Relaxed structures from a DFT study of an N vacancy near the interface of Al2O3 on GaN(0001)

They can include metastable forms and reference structures, such as a clean host or a free molecule. Learned potentials proposed many of the starting structures, and made any amorphous part.

A periodic cell (Al52Ga75H4N74O79, charge -4, net moment 1 μB), relaxed in r2SCAN:
284
Lattice="11.4785 0 0 -0.4415 11.47 0 -0.3313 -0.3754 23.6772" pbc="T T T"
N 0.803 10.087 0.021
N 8.764 2.437 0.056
N 2.526 3.999 0.076
N 10.974 4.771 0.096
N 6.975 8.533 0.149
N 6.552 0.158 0.225
N 0.344 1.682 0.19
N 4.775 6.255 0.165
N 1.703 7.053 0.244
N 10.06 7.849 0.249
N 3.921 9.357 0.195
N 9.166 10.888 0.277
Ga 7.357 3.711 0.632
Ga 5.169 1.474 0.67
Ga 2.161 2.188 0.721
Ga 10.473 3.007 0.777
Ga 4.321 4.46 0.754
Ga 1.224 5.239 0.824
Ga 9.591 6.004 0.78
Ga 6.596 6.715 0.823
Ga 3.502 7.556 0.841
Ga 0.354 8.35 0.834
Ga 2.554 10.62 0.759
Ga 10.973 11.336 0.815
Ga 8.308 0.739 0.865
Ga 8.694 9.077 0.896
Ga 5.689 9.811 0.856
N 7.356 3.643 2.542
N 5.168 1.411 2.637
N 2.104 2.202 2.678
N 10.485 2.982 2.715
N 4.302 4.485 2.693
N 1.23 5.263 2.75
N 9.666 6.042 2.667
N 2.543 10.615 2.708
N 10.949 11.378 2.747
N 8.287 0.688 2.78
N 6.581 6.735 2.758
N 3.458 7.55 2.761
N 0.375 8.341 2.752
N 8.722 9.091 2.803
N 5.664 9.829 2.777
Ga 5.64 3.2 3.315
Ga 6.506 0.174 3.378
Ga 3.426 0.934 3.355
Ga 0.329 1.715 3.373
Ga 8.684 2.517 3.392
Ga 2.551 3.984 3.379
Ga 10.91 4.777 3.41
Ga 4.813 6.256 3.399
Ga 1.683 7.045 3.405
Ga 10.065 7.797 3.392
Ga 3.878 9.346 3.39
Ga 0.794 10.115 3.415
Ga 9.165 10.881 3.42
Ga 6.971 8.508 3.456
Ga 7.928 5.374 3.566
N 5.515 3.154 5.248
N 6.495 0.168 5.325
N 3.383 0.928 5.309
N 0.302 1.728 5.326
N 8.66 2.529 5.343
N 2.503 4.006 5.331
N 4.769 6.298 5.329
N 1.665 7.06 5.349
N 10.118 7.928 5.317
N 3.856 9.362 5.338
N 10.879 4.812 5.354
N 6.953 8.549 5.383
N 0.783 10.143 5.353
N 9.148 10.915 5.362
Ga 7.249 4.026 5.803
Ga 5.156 1.432 5.948
Ga 4.313 4.513 5.918
Ga 9.348 6.157 5.861
Ga 11.36 -0.062 5.984
Ga 8.25 0.741 5.969
Ga 2.074 2.22 5.965
Ga 10.429 3.027 5.965
Ga 1.164 5.284 5.983
Ga 3.456 7.553 5.951
Ga 0.355 8.348 5.99
Ga 8.722 9.094 5.972
Ga 5.644 9.836 5.967
Ga 2.536 10.633 5.981
Ga 6.753 6.561 6.071
N -0.096 -0.086 7.949
N 8.266 0.678 7.937
N 5.152 1.459 7.909
N 2.077 2.205 7.939
N 10.492 2.964 7.945
N 7.397 3.74 7.941
N 4.297 4.517 7.885
N 9.603 6.034 7.947
N 3.404 7.582 7.914
N 8.748 9.107 7.942
N 5.613 9.903 7.93
N 2.52 10.633 7.939
N 1.202 5.27 7.967
N 0.335 8.327 7.954
N 6.502 6.857 8.053
Ga 8.702 2.475 8.533
Ga 5.635 3.249 8.5
Ga 2.555 3.99 8.524
Ga 7.83 5.533 8.547
Ga 4.744 6.309 8.503
Ga 6.96 8.639 8.539
Ga 3.853 9.363 8.542
Ga 6.487 0.222 8.569
Ga 3.407 0.94 8.574
Ga 0.317 1.686 8.602
Ga 10.879 4.768 8.561
Ga 1.657 7.062 8.57
Ga 10.044 7.786 8.572
Ga 0.769 10.095 8.604
Ga 9.17 10.891 8.571
N 4.738 6.326 10.446
N 6.449 0.275 10.546
N 3.379 0.925 10.548
N 8.724 2.45 10.508
N 5.598 3.254 10.471
N 2.58 3.977 10.503
N 6.971 8.702 10.492
N 3.838 9.377 10.497
N 9.196 10.898 10.535
N 0.316 1.633 10.615
N 10.861 4.744 10.576
N 7.794 5.537 10.56
N 1.674 7.031 10.578
N 10.048 7.768 10.556
N 0.781 10.026 10.582
Ga 7.374 3.724 11.043
Ga 1.203 5.214 10.999
Ga 6.487 6.884 11.041
Ga 2.086 2.214 11.148
Ga 10.459 2.933 11.136
Ga 4.348 4.568 11.077
Ga 3.459 7.593 11.102
Ga 8.759 9.123 11.093
Ga 5.608 9.942 11.082
Ga 8.259 0.676 11.187
Ga 5.094 1.543 11.2
Ga 0.317 8.24 11.244
Ga 2.517 10.61 11.192
Ga 9.517 6.024 11.261
Ga -0.531 11.276 11.286
H 8.279 0.587 12.725
O 6.532 7.39 12.837
O 7.297 3.345 12.893
O 4.775 4.809 12.936
O 1.126 4.999 12.852
O 3.839 7.529 12.922
O 9.047 8.964 12.942
O 5.297 10.013 12.907
O 4.643 2.025 13.029
O 1.835 2.4 13.002
O 10.415 2.986 13.11
O -0.273 10.683 13.098
O 2.537 10.823 13.09
O 9.001 6.146 13.163
O 0.208 7.842 13.182
Al 8.093 7.67 13.633
Al 5.614 3.362 13.767
Al 0.567 3.527 13.772
Al 5.263 8.394 13.806
Al 8.743 2.911 13.879
Al 4.01 6.08 13.931
Al 0.832 6.36 13.926
Al 4.123 10.899 13.98
Al 10.551 9.172 14.063
Al 1.118 11.114 14.271
Al 3.005 2.354 14.361
O 8.67 1.344 14.764
O -0.293 5.258 14.849
O 2.409 6.203 14.783
Al 9.338 5.756 14.915
O 6.957 8.621 14.86
O 5.567 0.471 15.002
O 4.146 3.631 15.015
O 4.231 9.423 15.002
O 0.445 0.774 15.146
O 5.064 6.869 15.082
O 9.662 7.64 15.13
O 3.114 0.72 15.187
O 8.966 4.034 15.181
O 0.726 9.626 15.241
O 9.45 10.248 15.223
Al 10.171 0.502 15.341
O 6.652 2.981 15.252
O 1.443 3.11 15.316
Al 7.043 1.18 15.591
O 7.514 5.944 15.678
Al 7.969 9.635 15.936
Al 6.492 7.324 16.129
Al 7.464 4.223 16.304
Al 4.521 0.844 16.5
Al 2.409 6.483 16.527
Al 0.685 1.974 16.583
Al -0.172 5.071 16.637
O 7.26 11.086 16.553
Al 4.351 3.961 16.739
Al 4.065 9.153 16.687
O 10.369 1.429 16.815
O 2.581 8.209 16.864
Al 0.981 9.116 16.895
O 9.718 5.836 16.965
O 0.747 6.477 16.972
Al 9.625 7.623 17.027
O 7.972 8.279 17.088
O 6.167 1.433 17.213
O 3.838 2.36 17.296
O 5.931 4.512 17.396
O 3.244 5.22 17.419
O 5.334 8.061 17.36
O 10.777 8.911 17.444
O 0 3.539 17.468
O 3.998 10.757 17.464
O 8.53 3.81 17.768
Al 9.611 2.46 17.991
Al 7.172 0.361 18.075
O 1.52 1.376 18.086
O 1.573 9.863 18.469
O 8.528 1.193 18.722
Al 9.071 5.36 18.69
Al 3.327 2.323 18.989
O 9.709 7.238 19.003
Al 5.082 7.68 19.075
Al 10.273 9.294 19.136
Al 1.544 -0.017 19.196
Al 5.905 4.645 19.233
O 2.146 3.681 19.303
O 8.68 10.125 19.314
O 5.925 10.803 19.257
O -0.619 11.014 19.3
Al 0.332 3.475 19.364
O 10.739 4.971 19.386
Al 2.947 5.315 19.378
O 4.657 6.017 19.41
O 3.759 8.822 19.402
Al 4.107 10.659 19.367
O 10.594 2.195 19.48
O 1.708 6.644 19.476
O 3.407 0.597 19.58
Al 9.878 0.501 19.657
O 4.812 3.273 19.671
O 7.557 5.221 19.688
Al 1.962 8.451 19.651
Al -0.17 6.664 19.795
O 6.512 8.097 19.93
Al 7.128 9.686 19.868
O 0.141 8.494 20.061
O 1.589 -0.281 21.118
O 6.754 2.104 21.286
O 0.555 3.643 21.272
O 3.071 5.116 21.294
O 3.984 10.62 21.316
O 9.327 0.619 21.374
O 3.376 2.275 21.501
O 8.988 3.857 21.533
O 5.822 4.782 21.477
O 10.789 6.308 21.522
O 2.06 8.664 21.463
Al 5.249 2.933 21.56
O 7.259 9.755 21.63
Al 3.162 0.454 21.693
Al 7.624 5.136 21.66
O 8.038 6.931 21.693
O 4.835 7.641 21.722
O 10.035 9.276 21.682
Al 0.491 9.599 21.774
Al 8.365 2.133 21.872
Al 2.238 3.639 21.886
Al 10.625 4.512 21.922
Al 6.645 8.064 21.91
Al 4.496 5.89 21.998
Al 3.679 9.005 22.035
Al 9.645 7.532 22.117
Al 8.778 10.485 22.149
H -0.009 1.285 22.846
H 6.264 -0.258 22.883
H 1.374 6.697 22.901
N 3.094 0.503 23.637
N 5.244 2.854 23.574
N 7.547 5.108 23.659

A periodic cell (Al52Ga75H4N74O79, charge -2, net moment 1 μB), relaxed in r2SCAN:
284
Lattice="11.4785 0 0 -0.4415 11.47 0 -0.3313 -0.3754 23.6772" pbc="T T T"
N 7.888 5.497 0.002
N 0.811 10.1 0.028
N 8.76 2.457 0.093
N 2.541 4.003 0.076
N 10.987 4.774 0.091
N 6.558 0.166 0.241
N 0.351 1.689 0.195
N 4.781 6.262 0.179
N 1.709 7.063 0.242
N 6.979 8.542 0.157
N 3.925 9.365 0.197
N 10.069 7.862 0.251
N 9.168 10.899 0.285
Ga 5.179 1.485 0.682
Ga 2.17 2.196 0.717
Ga 7.374 3.744 0.681
Ga 10.484 3.014 0.778
Ga 4.33 4.465 0.762
Ga 1.24 5.245 0.806
Ga 9.613 6.016 0.758
Ga 6.601 6.728 0.819
Ga 3.507 7.567 0.837
Ga 0.364 8.361 0.826
Ga 2.563 10.629 0.757
Ga 10.978 11.341 0.813
Ga 8.314 0.747 0.874
Ga 8.699 9.086 0.892
Ga 5.693 9.818 0.856
N 7.396 3.73 2.637
N 9.714 6.055 2.646
N 5.19 1.434 2.658
N 2.113 2.203 2.679
N 10.497 2.983 2.721
N 4.315 4.486 2.708
N 1.255 5.266 2.737
N 2.555 10.625 2.712
N 10.955 11.38 2.748
N 8.293 0.709 2.795
N 6.59 6.742 2.769
N 3.466 7.557 2.761
N 0.389 8.35 2.75
N 8.726 9.098 2.806
N 5.671 9.836 2.784
Ga 5.659 3.219 3.339
Ga 6.514 0.178 3.384
Ga 3.438 0.941 3.355
Ga 0.341 1.711 3.37
Ga 8.702 2.527 3.408
Ga 2.561 3.981 3.373
Ga 10.951 4.77 3.383
Ga 4.807 6.26 3.387
Ga 1.691 7.048 3.397
Ga 10.084 7.816 3.373
Ga 3.884 9.352 3.388
Ga 0.805 10.122 3.411
Ga 9.171 10.89 3.418
Ga 8.001 5.481 3.529
Ga 6.975 8.518 3.455
N 6.499 0.153 5.332
N 3.387 0.926 5.31
N 0.3 1.709 5.325
N 5.545 3.166 5.278
N 2.502 3.985 5.328
N 10.922 4.776 5.331
N 4.722 6.282 5.322
N 1.653 7.053 5.341
N 10.09 7.886 5.311
N 3.856 9.356 5.337
N 8.646 2.564 5.362
N 6.951 8.485 5.39
N 0.774 10.126 5.35
N 9.139 10.907 5.362
Ga 9.421 6.068 5.769
Ga 4.289 4.493 5.924
Ga 11.357 -0.078 5.986
Ga 8.247 0.741 5.972
Ga 5.159 1.423 5.953
Ga 2.068 2.204 5.968
Ga 10.442 3.008 5.968
Ga 7.234 3.989 5.953
Ga 1.184 5.274 5.981
Ga 3.43 7.558 5.952
Ga 0.337 8.332 5.983
Ga 8.713 9.078 5.969
Ga 5.645 9.815 5.968
Ga 2.531 10.626 5.979
Ga 6.606 6.524 6.05
N -0.103 -0.098 7.948
N 8.261 0.668 7.934
N 5.143 1.445 7.91
N 2.067 2.194 7.939
N 10.485 2.954 7.942
N 4.283 4.506 7.886
N 9.56 6.015 7.865
N 3.394 7.573 7.911
N 0.32 8.312 7.944
N 8.736 9.094 7.932
N 5.607 9.888 7.925
N 2.508 10.622 7.934
N 7.379 3.719 7.971
N 1.187 5.262 7.962
N 6.492 6.837 8.016
Ga 8.702 2.455 8.545
Ga 5.605 3.228 8.521
Ga 2.54 3.98 8.528
Ga 10.855 4.765 8.539
Ga 4.729 6.298 8.509
Ga 10.025 7.764 8.545
Ga 6.95 8.623 8.531
Ga 3.843 9.356 8.541
Ga 6.48 0.208 8.568
Ga 3.396 0.926 8.577
Ga 0.31 1.673 8.606
Ga 7.813 5.525 8.556
Ga 1.646 7.055 8.569
Ga 0.758 10.08 8.602
Ga 9.163 10.877 8.569
N 4.734 6.318 10.441
N 6.443 0.265 10.536
N 3.368 0.918 10.544
N 8.717 2.443 10.505
N 5.586 3.246 10.471
N 2.567 3.972 10.498
N 10.845 4.744 10.55
N 7.785 5.53 10.548
N 10.038 7.748 10.528
N 6.961 8.685 10.477
N 3.828 9.372 10.491
N 9.188 10.887 10.528
N 0.308 1.628 10.611
N 1.668 7.026 10.566
N 0.771 10.015 10.574
Ga 7.364 3.714 11.044
Ga 1.19 5.211 10.989
Ga 10.452 2.93 11.133
Ga 4.337 4.56 11.08
Ga 6.478 6.874 11.056
Ga 3.454 7.588 11.099
Ga 8.751 9.108 11.084
Ga 5.601 9.932 11.079
Ga 8.252 0.665 11.189
Ga 5.089 1.528 11.201
Ga 2.081 2.207 11.156
Ga 0.304 8.23 11.232
Ga 2.508 10.602 11.195
Ga 9.507 6.018 11.261
Ga -0.54 11.267 11.284
H 8.279 0.579 12.724
O 1.109 5.008 12.835
O 6.543 7.386 12.838
O 7.293 3.346 12.883
O 4.763 4.8 12.927
O 3.845 7.526 12.911
O 9.054 8.955 12.924
O 5.293 10.013 12.898
O 4.656 2.005 13.01
O 1.827 2.412 12.999
O 10.405 2.996 13.091
O 9.014 6.137 13.146
O -0.273 10.691 13.09
O 2.532 10.819 13.083
O 0.207 7.84 13.157
Al 8.106 7.668 13.643
Al 5.605 3.347 13.763
Al 0.552 3.544 13.773
Al 5.268 8.398 13.808
Al 8.734 2.91 13.879
Al 4.014 6.08 13.926
Al 0.832 6.365 13.921
Al 4.12 10.906 13.977
Al 10.552 9.178 14.06
Al 1.117 11.111 14.278
Al 2.97 2.357 14.384
O 8.669 1.34 14.753
O -0.286 5.249 14.841
O 2.411 6.201 14.769
Al 9.343 5.75 14.911
O 6.957 8.625 14.854
O 5.566 0.474 15
O 4.141 3.619 15.005
O 4.234 9.428 14.997
O 5.066 6.868 15.077
O 9.656 7.635 15.113
O 3.109 0.714 15.179
O 0.443 0.767 15.159
O 6.656 2.982 15.239
O 8.97 4.031 15.176
O 0.716 9.609 15.228
O 9.446 10.249 15.213
O 1.434 3.108 15.309
Al 10.167 0.504 15.351
Al 7.044 1.18 15.589
O 7.52 5.949 15.659
Al 7.966 9.639 15.934
Al 6.495 7.325 16.126
Al 7.465 4.227 16.294
Al 4.525 0.848 16.499
Al 2.417 6.496 16.514
Al 0.678 1.983 16.593
Al -0.159 5.088 16.636
O 7.267 11.092 16.556
Al 4.345 3.966 16.73
Al 4.072 9.162 16.684
O 10.36 1.46 16.811
O 0.744 6.517 16.933
O 2.591 8.217 16.857
Al 0.977 9.097 16.889
O 9.724 5.837 16.96
Al 9.623 7.623 17.025
O 7.971 8.278 17.082
O 6.17 1.44 17.209
O 3.837 2.365 17.29
O 5.929 4.522 17.379
O 3.236 5.223 17.413
O 5.337 8.064 17.358
O 10.768 8.919 17.439
O 0.035 3.564 17.474
O 3.998 10.764 17.466
O 8.525 3.819 17.766
Al 9.587 2.46 18.003
Al 7.168 0.364 18.077
O 1.519 1.386 18.092
O 1.566 9.862 18.467
O 8.521 1.191 18.737
Al 9.073 5.364 18.693
Al 3.34 2.328 18.986
O 9.708 7.232 19.002
Al 5.084 7.684 19.073
Al 10.278 9.309 19.129
Al 1.546 -0.013 19.195
Al 5.907 4.646 19.213
O 2.162 3.681 19.325
O 8.685 10.13 19.337
O 5.924 10.806 19.26
O -0.618 11.026 19.309
Al 0.341 3.475 19.358
O 10.737 4.969 19.405
Al 2.947 5.325 19.378
O 4.661 6.018 19.41
O 3.759 8.824 19.413
Al 4.109 10.663 19.369
O 10.589 2.206 19.479
O 1.7 6.648 19.467
O 3.41 0.606 19.59
Al 9.879 0.512 19.673
O 4.829 3.273 19.674
O 7.554 5.218 19.695
Al 1.958 8.456 19.65
Al -0.175 6.67 19.8
O 6.509 8.103 19.94
Al 7.127 9.693 19.875
O 0.134 8.502 20.067
O 1.595 -0.27 21.127
O 6.753 2.094 21.32
O 0.562 3.634 21.279
O 3.07 5.132 21.302
O 3.99 10.625 21.324
O 9.335 0.635 21.397
O 3.408 2.286 21.53
O 5.823 4.782 21.507
O 10.792 6.315 21.531
O 2.056 8.667 21.467
Al 5.26 2.942 21.571
O 8.985 3.859 21.552
O 7.259 9.761 21.641
Al 3.174 0.462 21.691
Al 7.623 5.139 21.659
O 8.039 6.934 21.705
O 4.839 7.644 21.737
O 10.041 9.287 21.703
Al 0.493 9.609 21.772
Al 8.362 2.141 21.897
Al 2.25 3.644 21.877
Al 10.631 4.513 21.907
Al 6.645 8.07 21.908
Al 4.498 5.896 22.004
Al 3.679 9.009 22.029
Al 9.648 7.541 22.115
Al 8.779 10.492 22.152
H 6.269 -0.247 22.899
H -0.003 1.292 22.851
H 1.383 6.712 22.899
N 3.106 0.513 23.649
N 5.271 2.866 23.623

A periodic cell (Al52Ga75H4N74O79, charge -1), relaxed in r2SCAN:
284
Lattice="11.4785 0 0 -0.4415 11.47 0 -0.3313 -0.3754 23.6772" pbc="T T T"
N 7.834 5.523 0.02
N 0.776 10.093 0.045
N 8.721 2.483 0.125
N 2.504 4.019 0.088
N 4.703 6.279 0.126
N 6.95 8.598 0.113
N 6.525 0.204 0.231
N 0.323 1.699 0.197
N 10.923 4.805 0.152
N 3.887 9.383 0.183
N 1.65 7.075 0.254
N 10.018 7.831 0.305
N 9.14 10.906 0.287
Ga 5.152 1.516 0.696
Ga 2.145 2.207 0.717
Ga 7.343 3.781 0.715
Ga 6.511 6.791 0.713
Ga 10.461 3.019 0.79
Ga 4.298 4.488 0.754
Ga 1.201 5.256 0.821
Ga 3.452 7.589 0.807
Ga 5.653 9.857 0.817
Ga 2.528 10.642 0.755
Ga 10.951 11.348 0.809
Ga 8.287 0.753 0.863
Ga 9.523 6.009 0.856
Ga 0.309 8.363 0.858
Ga 8.666 9.096 0.891
N 6.421 6.894 2.61
N 5.186 1.488 2.682
N 2.108 2.212 2.68
N 10.501 2.974 2.73
N 7.402 3.805 2.717
N 4.299 4.506 2.709
N 3.384 7.592 2.737
N 5.62 9.907 2.746
N 2.519 10.643 2.716
N 10.944 11.379 2.746
N 8.283 0.715 2.783
N 1.206 5.27 2.754
N 9.529 6.003 2.812
N 0.308 8.329 2.79
N 8.708 9.099 2.808
Ga 4.717 6.307 3.329
Ga 6.502 0.218 3.377
Ga 3.437 0.956 3.355
Ga 0.352 1.7 3.372
Ga 8.719 2.517 3.391
Ga 5.666 3.265 3.377
Ga 2.546 3.988 3.371
Ga 10.913 4.755 3.413
Ga 1.642 7.052 3.405
Ga 10.01 7.775 3.439
Ga 6.921 8.611 3.378
Ga 3.853 9.374 3.365
Ga 0.777 10.108 3.416
Ga 9.168 10.889 3.409
Ga 7.667 5.652 3.506
N 6.531 0.189 5.322
N 3.472 0.943 5.313
N 0.395 1.648 5.326
N 8.809 2.395 5.33
N 5.787 3.292 5.335
N 2.596 3.965 5.325
N 11.034 4.683 5.347
N 4.706 6.305 5.279
N 1.655 7.032 5.349
N 6.95 8.626 5.318
N 3.863 9.362 5.314
N 10 7.664 5.385
N 0.781 10.061 5.358
N 9.204 10.831 5.353
Ga 6.595 6.723 5.688
Ga 4.379 4.504 5.918
Ga 3.424 7.574 5.946
Ga 8.311 0.646 5.965
Ga 5.252 1.499 5.953
Ga 2.141 2.191 5.978
Ga 10.56 2.917 5.985
Ga 7.69 3.861 6.025
Ga 1.271 5.239 5.992
Ga 9.527 5.754 6.047
Ga 0.297 8.257 5.995
Ga 8.742 9.03 5.968
Ga 5.63 9.875 5.953
Ga 2.55 10.627 5.97
Ga -0.517 11.352 5.998
N 6.6 6.757 7.758
N 8.317 0.641 7.923
N 5.2 1.434 7.901
N 2.124 2.184 7.943
N 4.345 4.492 7.867
N 3.45 7.56 7.897
N 0.368 8.292 7.949
N 8.789 9.063 7.923
N 5.649 9.86 7.902
N 2.551 10.617 7.922
N -0.055 -0.118 7.957
N 10.551 2.922 7.959
N 7.447 3.695 7.981
N 1.252 5.237 7.97
N 9.663 5.998 8.003
Ga 4.828 6.288 8.425
Ga 5.665 3.215 8.504
Ga 2.607 3.964 8.54
Ga 6.996 8.56 8.454
Ga 3.882 9.348 8.529
Ga 6.535 0.181 8.552
Ga 3.451 0.916 8.579
Ga 0.379 1.644 8.633
Ga 8.772 2.415 8.566
Ga 10.946 4.716 8.605
Ga 7.876 5.504 8.555
Ga 1.702 7.035 8.572
Ga 10.091 7.766 8.593
Ga 0.812 10.062 8.607
Ga 9.21 10.849 8.573
N 5.649 3.236 10.44
N 4.815 6.312 10.37
N 7.006 8.637 10.409
N 6.507 0.231 10.504
N 3.422 0.911 10.542
N 8.768 2.422 10.509
N 2.626 3.962 10.509
N 7.833 5.52 10.53
N 3.87 9.362 10.474
N 9.236 10.866 10.524
N 0.373 1.615 10.637
N 10.905 4.717 10.584
N 1.719 7.013 10.563
N 10.094 7.742 10.556
N 0.825 10.003 10.578
Ga 7.414 3.701 11.04
Ga 4.404 4.554 11.047
Ga 1.252 5.201 11.01
Ga 5.655 9.898 11.036
Ga 6.533 6.853 11.057
Ga 3.517 7.567 11.061
Ga 8.787 9.088 11.075
Ga 8.298 0.639 11.187
Ga 5.168 1.507 11.169
Ga 2.149 2.201 11.207
Ga 10.502 2.903 11.154
Ga 2.559 10.599 11.203
Ga 9.556 6.004 11.269
Ga 0.363 8.224 11.252
Ga -0.492 11.252 11.289
H 8.315 0.559 12.721
O 1.127 5.028 12.848
O 6.595 7.383 12.822
O 4.809 1.93 12.949
O 7.33 3.367 12.875
O 4.783 4.778 12.902
O 3.894 7.49 12.872
O 9.079 8.965 12.916
O 5.352 9.979 12.86
O 1.848 2.454 13.05
O 10.41 2.994 13.098
O 9.043 6.131 13.138
O -0.235 10.706 13.092
O 2.573 10.84 13.095
O 0.238 7.858 13.172
Al 5.614 3.315 13.729
Al 8.15 7.673 13.651
Al 0.52 3.591 13.792
Al 5.303 8.367 13.789
Al 8.74 2.909 13.882
Al 4.03 6.055 13.911
Al 0.845 6.38 13.938
Al 4.192 10.88 13.917
Al 10.575 9.206 14.059
Al 1.141 11.153 14.3
Al 2.847 2.416 14.533
O 8.648 1.339 14.75
O -0.288 5.239 14.827
O 2.433 6.21 14.764
O 6.969 8.619 14.845
Al 9.341 5.74 14.914
O 5.529 0.462 15.008
O 4.116 3.623 14.99
O 4.258 9.411 14.96
O 5.088 6.851 15.051
O 9.652 7.631 15.104
O 0.411 0.799 15.157
O 3.03 0.766 15.232
O 6.638 2.985 15.229
O 8.975 4.02 15.188
O 0.719 9.648 15.238
O 9.442 10.25 15.209
Al 10.141 0.506 15.358
O 1.36 3.159 15.368
Al 7.015 1.18 15.582
O 7.527 5.943 15.656
Al 7.958 9.645 15.933
Al 6.499 7.321 16.119
Al 7.457 4.225 16.291
Al 4.488 0.846 16.492
Al 2.416 6.5 16.51
Al 0.621 1.973 16.628
Al -0.166 5.063 16.631
O 7.25 11.098 16.551
Al 4.346 3.975 16.723
Al 4.066 9.164 16.651
O 10.324 1.427 16.843
O 2.578 8.228 16.845
O 0.746 6.486 16.91
Al 0.977 9.128 16.893
O 9.726 5.834 16.958
Al 9.62 7.62 17.019
O 7.967 8.28 17.078
O 6.138 1.444 17.199
O 3.81 2.381 17.274
O 5.319 8.058 17.342
O 5.919 4.534 17.377
O 3.229 5.225 17.415
O 10.769 8.914 17.435
O -0.043 3.546 17.505
O 3.963 10.759 17.451
O 8.5 3.825 17.773
Al 9.572 2.471 18.017
Al 7.145 0.381 18.071
O 1.504 1.39 18.105
O 1.547 9.871 18.482
Al 9.049 5.371 18.692
O 8.489 1.206 18.752
Al 3.284 2.333 18.96
O 9.687 7.241 18.997
Al 5.058 7.691 19.061
Al 10.259 9.315 19.118
Al 1.521 -0.008 19.215
Al 5.879 4.649 19.212
O 5.893 10.813 19.241
O 2.108 3.685 19.329
O 8.669 10.139 19.333
O -0.641 11.033 19.323
Al 0.29 3.49 19.397
O 10.699 4.98 19.432
Al 2.91 5.326 19.369
O 4.631 6.027 19.425
O 3.733 8.828 19.416
Al 4.077 10.668 19.356
O 10.559 2.206 19.507
O 1.662 6.656 19.461
O 3.382 0.619 19.597
Al 9.848 0.517 19.684
O 4.784 3.284 19.668
O 7.527 5.221 19.702
Al 1.93 8.459 19.655
Al -0.211 6.68 19.82
O 6.489 8.113 19.922
Al 7.103 9.706 19.851
O 0.1 8.515 20.084
O 1.571 -0.267 21.147
O 6.717 2.104 21.34
O 0.516 3.651 21.319
O 3.021 5.137 21.284
O 3.964 10.638 21.321
O 9.305 0.646 21.416
O 5.789 4.787 21.51
O 2.027 8.665 21.471
O 3.385 2.301 21.558
Al 5.225 2.955 21.569
O 8.951 3.871 21.583
O 10.762 6.327 21.559
O 7.23 9.787 21.614
Al 3.153 0.472 21.694
Al 7.589 5.148 21.657
O 8.005 6.94 21.713
O 4.814 7.662 21.722
O 10.007 9.271 21.745
Al 0.46 9.602 21.777
Al 8.327 2.152 21.916
Al 2.215 3.656 21.885
Al 6.619 8.097 21.872
Al 10.588 4.534 21.954
Al 4.452 5.913 21.952
Al 3.652 9.021 22.014
Al 8.748 10.494 22.15
Al 9.609 7.532 22.159
H 6.228 -0.187 22.887
H -0.029 1.303 22.854
H 1.301 6.723 22.912
N 3.084 0.527 23.662
N 5.253 2.891 23.654
